Relaxed structures from a DFT study of ZrCp(NMe2)3 adsorbed on amorphous HfO2 with 6.7 OH per nm²

They can include metastable forms and reference structures, such as a clean host or a free molecule. Learned potentials proposed many of the starting structures, and made any amorphous part.

A slab (C11H37Hf28N3O63Zr), relaxed in r2SCAN+rVV10 with the first 49 atoms held:
143
Lattice="11.0452 0 0 -0.3012 10.8186 0 0 0 37" pbc="T T F"
H 3.936 6.808 5
O 4.146 7.473 5.655
H 0.503 1.544 6.021
H 2.618 3.776 6.006
O 1.034 0.885 6.479
O 1.971 3.436 6.627
H 6.892 8.544 6.691
O 1.544 9.102 6.869
O 9.528 8.735 7.066
Hf 3.057 7.979 7.209
H 4.377 10.627 7.22
O 2.018 6.307 7.3
O 4.565 9.685 7.311
O 6.901 8.257 7.61
Hf -0.088 9.996 7.559
O 10.165 4.413 7.75
Hf 2.333 1.742 7.914
O 4.261 1.958 7.916
Hf 1.026 4.792 7.981
H 6.879 6.044 7.958
O 9.872 0.572 8.287
O 6.962 5.309 8.578
O 7.571 2.533 8.751
Hf 8.725 8.243 8.782
O 1.72 0.124 8.932
Hf 5.617 9.168 9.042
O 1.548 3.061 9.13
Hf 8.717 4.309 9.109
O 3.958 7.954 9.117
Hf 5.618 2.347 9.356
O 9.403 6.454 9.389
O 10.53 9.066 9.431
O 5.564 0.263 9.567
Hf 8.797 1.012 9.78
O 7.66 9.826 9.836
O 0.983 5.385 9.872
O 5.046 4.194 9.951
O 6.887 7.56 9.973
O 9.74 2.813 10.215
Hf 6.206 5.764 10.69
O 1.466 8.172 10.661
Hf 0.733 10.249 10.7
Hf -0.152 6.857 10.828
Hf 0.517 3.438 10.92
O 7.726 4.499 10.956
O 4.279 2.079 11.061
O 6.846 1.814 11.203
Hf 3.387 7.977 11.179
O 5.192 9.052 11.168
O 9.969 0.184 11.264
O 1.006 1.497 11.363
O 4.177 6.138 11.355
Hf 5.148 0.306 11.648
O 10.282 5.045 11.606
O 2.784 10.187 11.575
Hf 7.383 8.701 11.746
Hf 4.037 3.944 11.803
O 9.415 8.109 11.807
O 2.06 4.094 12.149
O 6.775 6.892 12.455
O 6.696 10.471 12.486
Hf 7.439 3.168 12.596
O 5.791 4.363 12.605
O 0.441 9.912 12.736
O 0.404 6.855 12.927
Hf 10.766 1.068 13
O -0.049 3.152 13.192
O 8.835 1.769 13.305
O 3.011 8.093 13.255
O 4.465 0.083 13.561
O 3.835 2.747 13.613
Hf 10.256 5.144 13.595
Hf 10.15 8.621 13.753
Hf 2.251 10.087 13.764
O 8.29 4.725 13.853
O 7.913 8.758 13.861
O 6.477 1.922 14.007
H 5.607 5.133 14.02
Hf 7.842 0.191 14.15
O 1.536 1.213 14.097
Hf 1.897 3.33 14.069
O 3.222 5.16 14.32
Hf 7.482 6.682 14.355
Hf 1.924 6.802 14.374
O 9.576 10.533 14.392
O 9.514 6.849 14.623
O 0.775 4.982 14.849
Hf 4.728 1.567 14.942
O 5.777 5.594 14.896
O 0.989 8.624 14.868
O 6.454 0.119 15.722
O 3.098 10.791 15.715
O 2.908 3.061 15.979
H 6.338 3.383 16.07
Hf 4.168 4.965 16.135
H 5.928 10.082 16.107
O 5.405 3.19 16.22
O 2.888 6.708 16.237
O 7.069 7.48 16.205
H 2.748 0.085 16.414
H 7.771 7.939 16.672
H 2.44 2.81 16.781
H 2.964 7.351 16.945
H 6.055 6.652 17.053
O 5.341 6.065 17.444
H 4.294 9.01 17.706
H 7.523 5.396 18.03
H 1.524 5.527 18.063
H 1.477 3.768 18.187
H 3.63 2.503 18.308
N 3.426 4.641 18.329
H 1.89 7.926 18.326
C 1.983 4.675 18.564
H 8.566 6.658 18.713
C 3.972 8.673 18.683
C 3.942 3.386 18.892
H 5.035 3.374 18.895
C 7.869 5.839 18.962
C 2.727 8.08 18.993
H 8.464 5.083 19.501
Zr 4.701 6.267 19.48
H 1.749 4.723 19.637
N 6.764 6.294 19.774
H 3.592 3.24 19.918
C 4.722 8.759 19.88
H 5.718 9.166 19.975
C 2.713 7.783 20.37
H 1.881 7.349 20.903
H 7.92 7.7 20.857
C 3.939 8.212 20.926
H 6.36 4.169 20.962
C 7.272 6.824 21.023
N 4.523 5.156 21.266
H 5.085 3.142 21.644
C 5.509 4.159 21.643
H 7.877 6.077 21.561
H 6.46 7.121 21.689
H 2.678 5.841 22.033
H 4.227 8.13 21.962
H 2.938 4.103 22.205
C 3.438 5.087 22.222
H 5.881 4.342 22.664
H 3.805 5.226 23.252

A slab (C11H37Hf28N3O63Zr), relaxed in r2SCAN+rVV10 with the first 49 atoms held:
143
Lattice="11.0452 0 0 -0.3012 10.8186 0 0 0 37" pbc="T T F"
H 3.936 6.808 5
O 4.146 7.473 5.655
H 0.503 1.544 6.021
H 2.618 3.776 6.006
O 1.034 0.885 6.479
O 1.971 3.436 6.627
H 6.892 8.544 6.691
O 1.544 9.102 6.869
O 9.528 8.735 7.066
Hf 3.057 7.979 7.209
H 4.377 10.627 7.22
O 2.018 6.307 7.3
O 4.565 9.685 7.311
O 6.901 8.257 7.61
Hf -0.088 9.996 7.559
O 10.165 4.413 7.75
Hf 2.333 1.742 7.914
O 4.261 1.958 7.916
Hf 1.026 4.792 7.981
H 6.879 6.044 7.958
O 9.872 0.572 8.287
O 6.962 5.309 8.578
O 7.571 2.533 8.751
Hf 8.725 8.243 8.782
O 1.72 0.124 8.932
Hf 5.617 9.168 9.042
O 1.548 3.061 9.13
Hf 8.717 4.309 9.109
O 3.958 7.954 9.117
Hf 5.618 2.347 9.356
O 9.403 6.454 9.389
O 10.53 9.066 9.431
O 5.564 0.263 9.567
Hf 8.797 1.012 9.78
O 7.66 9.826 9.836
O 0.983 5.385 9.872
O 5.046 4.194 9.951
O 6.887 7.56 9.973
O 9.74 2.813 10.215
Hf 6.206 5.764 10.69
O 1.466 8.172 10.661
Hf 0.733 10.249 10.7
Hf -0.152 6.857 10.828
Hf 0.517 3.438 10.92
O 7.726 4.499 10.956
O 4.279 2.079 11.061
O 6.846 1.814 11.203
Hf 3.387 7.977 11.179
O 5.192 9.052 11.168
O 9.968 0.184 11.264
O 1.005 1.496 11.363
O 4.175 6.138 11.355
Hf 5.152 0.307 11.65
O 10.28 5.045 11.603
O 2.783 10.188 11.575
Hf 4.036 3.945 11.802
O 9.414 8.11 11.812
Hf 7.381 8.696 11.75
O 2.058 4.094 12.151
O 6.777 6.887 12.453
O 6.698 10.467 12.492
Hf 7.434 3.168 12.595
O 5.789 4.365 12.604
O 0.439 9.912 12.737
O 0.41 6.85 12.921
Hf 10.762 1.067 12.999
O -0.052 3.151 13.187
O 8.831 1.767 13.313
O 3.013 8.096 13.256
O 4.465 0.083 13.56
O 3.831 2.749 13.615
Hf 10.26 5.141 13.591
Hf 10.15 8.621 13.755
Hf 2.251 10.088 13.763
O 8.29 4.725 13.855
O 7.902 8.746 13.877
O 6.467 1.917 13.993
H 5.569 5.19 14.012
O 1.53 1.216 14.097
Hf 1.894 3.326 14.069
Hf 7.838 0.19 14.158
O 3.226 5.168 14.318
Hf 7.494 6.669 14.359
Hf 1.924 6.799 14.366
O 9.571 10.529 14.391
O 9.53 6.845 14.618
O 0.775 4.976 14.845
Hf 4.728 1.568 14.941
O 5.754 5.638 14.887
O 0.987 8.622 14.868
O 6.462 0.166 15.744
O 3.098 10.795 15.705
O 2.903 3.071 15.988
H 6.33 3.385 16.105
Hf 4.16 4.967 16.14
O 5.392 3.194 16.217
O 2.867 6.708 16.24
H 5.952 10.188 16.244
O 7.191 7.367 16.271
H 2.778 0.055 16.434
H 7.951 7.744 16.721
H 2.431 2.813 16.785
H 2.795 7.3 16.991
H 4.468 8.624 17.046
H 6.164 6.516 17.08
O 5.424 5.954 17.461
H 1.468 5.65 18.033
H 1.42 3.893 18.087
C 4.344 8.661 18.118
N 3.366 4.76 18.302
H 7.379 5.014 18.281
H 3.622 2.627 18.383
H 2.13 8.414 18.402
C 1.921 4.781 18.511
C 3.124 8.504 18.825
H 6.426 8.949 18.841
C 3.9 3.543 18.931
H 4.994 3.56 18.956
H 8.469 6.228 18.975
C 5.376 8.832 19.065
C 7.723 5.451 19.216
Zr 4.664 6.396 19.421
H 1.672 4.789 19.579
H 8.254 4.674 19.788
H 3.532 3.437 19.956
N 6.618 5.982 19.982
C 3.411 8.589 20.206
C 4.796 8.795 20.355
H 2.695 8.534 21.01
H 7.787 7.36 21.096
N 3.942 5.603 21.242
H 2.035 6.516 21.231
C 7.107 6.505 21.244
H 5.321 8.899 21.292
H 5.578 4.328 21.585
H 7.672 5.739 21.797
C 2.657 5.875 21.856
H 6.284 6.826 21.883
C 4.623 4.598 22.035
H 2.089 4.946 22.026
H 4.023 3.679 22.136
H 2.764 6.361 22.84
H 4.812 4.957 23.059

A slab (C11H37Hf28N3O63Zr), relaxed in r2SCAN+rVV10 with the first 49 atoms held:
143
Lattice="11.0452 0 0 -0.3012 10.8186 0 0 0 37" pbc="T T F"
H 3.936 6.808 5
O 4.146 7.473 5.655
H 0.503 1.544 6.021
H 2.618 3.776 6.006
O 1.034 0.885 6.479
O 1.971 3.436 6.627
H 6.892 8.544 6.691
O 1.544 9.102 6.869
O 9.528 8.735 7.066
Hf 3.057 7.979 7.209
H 4.377 10.627 7.22
O 2.018 6.307 7.3
O 4.565 9.685 7.311
O 6.901 8.257 7.61
Hf -0.088 9.996 7.559
O 10.165 4.413 7.75
Hf 2.333 1.742 7.914
O 4.261 1.958 7.916
Hf 1.026 4.792 7.981
H 6.879 6.044 7.958
O 9.872 0.572 8.287
O 6.962 5.309 8.578
O 7.571 2.533 8.751
Hf 8.725 8.243 8.782
O 1.72 0.124 8.932
Hf 5.617 9.168 9.042
O 1.548 3.061 9.13
Hf 8.717 4.309 9.109
O 3.958 7.954 9.117
Hf 5.618 2.347 9.356
O 9.403 6.454 9.389
O 10.53 9.066 9.431
O 5.564 0.263 9.567
Hf 8.797 1.012 9.78
O 7.66 9.826 9.836
O 0.983 5.385 9.872
O 5.046 4.194 9.951
O 6.887 7.56 9.973
O 9.74 2.813 10.215
Hf 6.206 5.764 10.69
O 1.466 8.172 10.661
Hf 0.733 10.249 10.7
Hf -0.152 6.857 10.828
Hf 0.517 3.438 10.92
O 7.726 4.499 10.956
O 4.279 2.079 11.061
O 6.846 1.814 11.203
Hf 3.387 7.977 11.179
O 5.192 9.052 11.168
O 9.969 0.184 11.264
O 1.006 1.497 11.362
O 4.177 6.138 11.355
Hf 5.148 0.306 11.648
O 10.282 5.046 11.606
O 2.784 10.187 11.575
Hf 7.384 8.703 11.745
Hf 4.037 3.944 11.803
O 9.416 8.109 11.806
O 2.06 4.093 12.15
O 6.775 6.893 12.454
O 6.696 10.471 12.485
Hf 7.439 3.168 12.595
O 5.791 4.364 12.604
O 0.442 9.913 12.736
O 0.405 6.855 12.929
Hf 10.767 1.069 13.001
O -0.048 3.153 13.192
O 8.836 1.769 13.304
O 3.011 8.093 13.256
O 4.465 0.084 13.561
O 3.836 2.749 13.614
Hf 10.257 5.144 13.595
Hf 10.151 8.622 13.753
Hf 2.252 10.087 13.764
O 8.29 4.726 13.852
O 7.916 8.759 13.857
O 6.477 1.921 14.006
H 5.608 5.135 14.015
Hf 7.843 0.191 14.149
O 1.537 1.215 14.097
Hf 1.897 3.331 14.071
O 3.223 5.162 14.322
Hf 7.482 6.684 14.352
Hf 1.923 6.803 14.378
O 9.578 10.534 14.392
O 9.514 6.85 14.624
O 0.774 4.982 14.849
Hf 4.729 1.567 14.941
O 5.777 5.596 14.891
O 0.989 8.626 14.869
O 6.455 0.12 15.721
O 3.098 10.793 15.715
O 2.909 3.065 15.983
H 6.341 3.386 16.059
Hf 4.173 4.967 16.135
H 5.931 10.083 16.107
O 5.41 3.192 16.214
O 2.881 6.702 16.247
O 7.061 7.498 16.194
H 2.745 0.091 16.411
H 7.763 7.952 16.664
H 2.441 2.814 16.786
H 6.065 6.661 17.034
H 2.955 7.348 16.952
O 5.356 6.067 17.429
H 4.298 8.98 17.7
H 7.548 5.375 17.956
H 1.559 5.526 18.1
H 1.509 3.767 18.224
H 3.65 2.496 18.311
N 3.462 4.635 18.341
H 1.923 7.882 18.402
C 2.022 4.672 18.595
H 8.624 6.62 18.618
C 4.008 8.65 18.689
C 3.978 3.375 18.892
H 5.071 3.355 18.877
C 7.92 5.811 18.881
C 2.777 8.051 19.042
H 8.515 5.045 19.406
Zr 4.766 6.252 19.477
H 1.801 4.72 19.671
N 6.838 6.279 19.716
H 3.645 3.227 19.924
C 4.796 8.748 19.86
H 5.792 9.16 19.921
C 2.809 7.764 20.422
H 8.034 7.676 20.768
H 6.461 4.144 20.892
C 4.05 8.204 20.934
C 7.38 6.807 20.952
H 1.998 7.329 20.984
N 4.637 5.132 21.261
H 7.99 6.055 21.478
H 5.205 3.113 21.603
C 5.632 4.13 21.599
H 6.587 7.115 21.635
H 4.372 8.13 21.962
H 2.823 5.821 22.094
H 3.076 4.08 22.24
C 3.583 5.06 22.251
H 6.035 4.302 22.609
H 3.985 5.187 23.269

A slab (C11H37Hf28N3O63Zr), relaxed in r2SCAN+rVV10 with the first 49 atoms held:
143
Lattice="11.0452 0 0 -0.3012 10.8186 0 0 0 37" pbc="T T F"
H 3.936 6.808 5
O 4.146 7.473 5.655
H 0.503 1.544 6.021
H 2.618 3.776 6.006
O 1.034 0.885 6.479
O 1.971 3.436 6.627
H 6.892 8.544 6.691
O 1.544 9.102 6.869
O 9.528 8.735 7.066
Hf 3.057 7.979 7.209
H 4.377 10.627 7.22
O 2.018 6.307 7.3
O 4.565 9.685 7.311
O 6.901 8.257 7.61
Hf -0.088 9.996 7.559
O 10.165 4.413 7.75
Hf 2.333 1.742 7.914
O 4.261 1.958 7.916
Hf 1.026 4.792 7.981
H 6.879 6.044 7.958
O 9.872 0.572 8.287
O 6.962 5.309 8.578
O 7.571 2.533 8.751
Hf 8.725 8.243 8.782
O 1.72 0.124 8.932
Hf 5.617 9.168 9.042
O 1.548 3.061 9.13
Hf 8.717 4.309 9.109
O 3.958 7.954 9.117
Hf 5.618 2.347 9.356
O 9.403 6.454 9.389
O 10.53 9.066 9.431
O 5.564 0.263 9.567
Hf 8.797 1.012 9.78
O 7.66 9.826 9.836
O 0.983 5.385 9.872
O 5.046 4.194 9.951
O 6.887 7.56 9.973
O 9.74 2.813 10.215
Hf 6.206 5.764 10.69
O 1.466 8.172 10.661
Hf 0.733 10.249 10.7
Hf -0.152 6.857 10.828
Hf 0.517 3.438 10.92
O 7.726 4.499 10.956
O 4.279 2.079 11.061
O 6.846 1.814 11.203
Hf 3.387 7.977 11.179
O 5.192 9.052 11.168
O 9.968 0.161 11.251
O 0.984 1.48 11.339
O 4.175 6.112 11.331
O 2.799 10.172 11.545
Hf 5.16 0.3 11.639
O 10.292 5.038 11.589
Hf 7.382 8.703 11.748
Hf 4.024 4.003 11.766
O 9.406 8.089 11.792
O 2.087 3.872 12.166
O 6.738 6.884 12.468
O 6.693 10.46 12.504
Hf 7.479 3.122 12.607
O 5.769 4.24 12.614
O 0.457 9.9 12.724
O 0.396 6.863 12.916
Hf 10.788 1.063 12.986
O 8.854 1.716 13.232
O -0.075 3.158 13.224
O 3.021 8.109 13.245
O 4.412 0.172 13.522
Hf 10.225 5.15 13.573
Hf 10.163 8.591 13.747
O 8.285 4.688 13.817
O 7.94 8.759 13.843
Hf 2.248 10.088 13.753
H 5.8 4.869 13.925
O 3.199 5.191 14.023
O 1.569 1.227 14.068
O 6.559 1.866 14.1
Hf 7.925 0.133 14.163
Hf 1.858 3.326 14.166
O 3.887 2.854 14.314
Hf 7.419 6.7 14.375
Hf 1.935 6.8 14.375
O 9.639 10.506 14.36
O 9.46 6.835 14.619
O 0.737 5.046 14.833
O 5.884 5.316 14.844
O 0.99 8.613 14.861
Hf 4.919 1.325 15.097
O 6.149 10.618 15.636
O 3.094 10.685 15.713
Hf 4.202 4.657 15.808
H 6.039 9.672 15.859
H 7.864 2.206 15.964
O 6.617 7.66 15.95
H 10.192 3.51 16.144
O 2.961 6.455 16.167
O 2.355 3.593 16.267
H 2.464 10.749 16.436
C 8.75 1.834 16.467
H 6.034 7.142 16.526
C 9.977 2.539 16.57
O 5.134 2.819 16.597
H 1.701 4.204 16.628
H 9.081 5.802 16.985
H 3.174 6.912 16.983
H 7.697 4.699 17.145
C 8.882 0.628 17.217
H 7.831 10.682 17.329
C 10.847 1.786 17.387
H 5.745 2.808 17.366
O 4.891 5.541 17.496
H 0.811 2.071 17.653
C 8.366 5.368 17.703
C 10.172 0.608 17.777
H 5.542 5.116 18.057
H 7.752 6.196 18.084
H 10.268 10.638 18.398
H 6.434 0.419 18.458
Zr 8.839 2.627 18.812
N 9.04 4.662 18.778
H 10.745 5.913 18.765
H 4.948 1.277 18.874
C 6.008 1.149 19.145
N 6.722 2.42 19.077
H 4.988 3.55 19.55
C 9.986 5.519 19.459
C 6.02 3.397 19.902
H 6.535 4.362 19.887
H 9.484 6.387 19.91
H 0.6 1.134 20.043
H 6.027 0.719 20.157
H 10.5 4.968 20.248
N 9.883 2.164 20.512
C 0.043 1.481 20.913
H 5.946 3.078 20.954
H 8.271 3.238 21.362
H 0.701 2.149 21.489
H 10.872 0.613 21.553
C 9.169 2.686 21.666
H 9.793 3.385 22.242
H 8.845 1.887 22.347
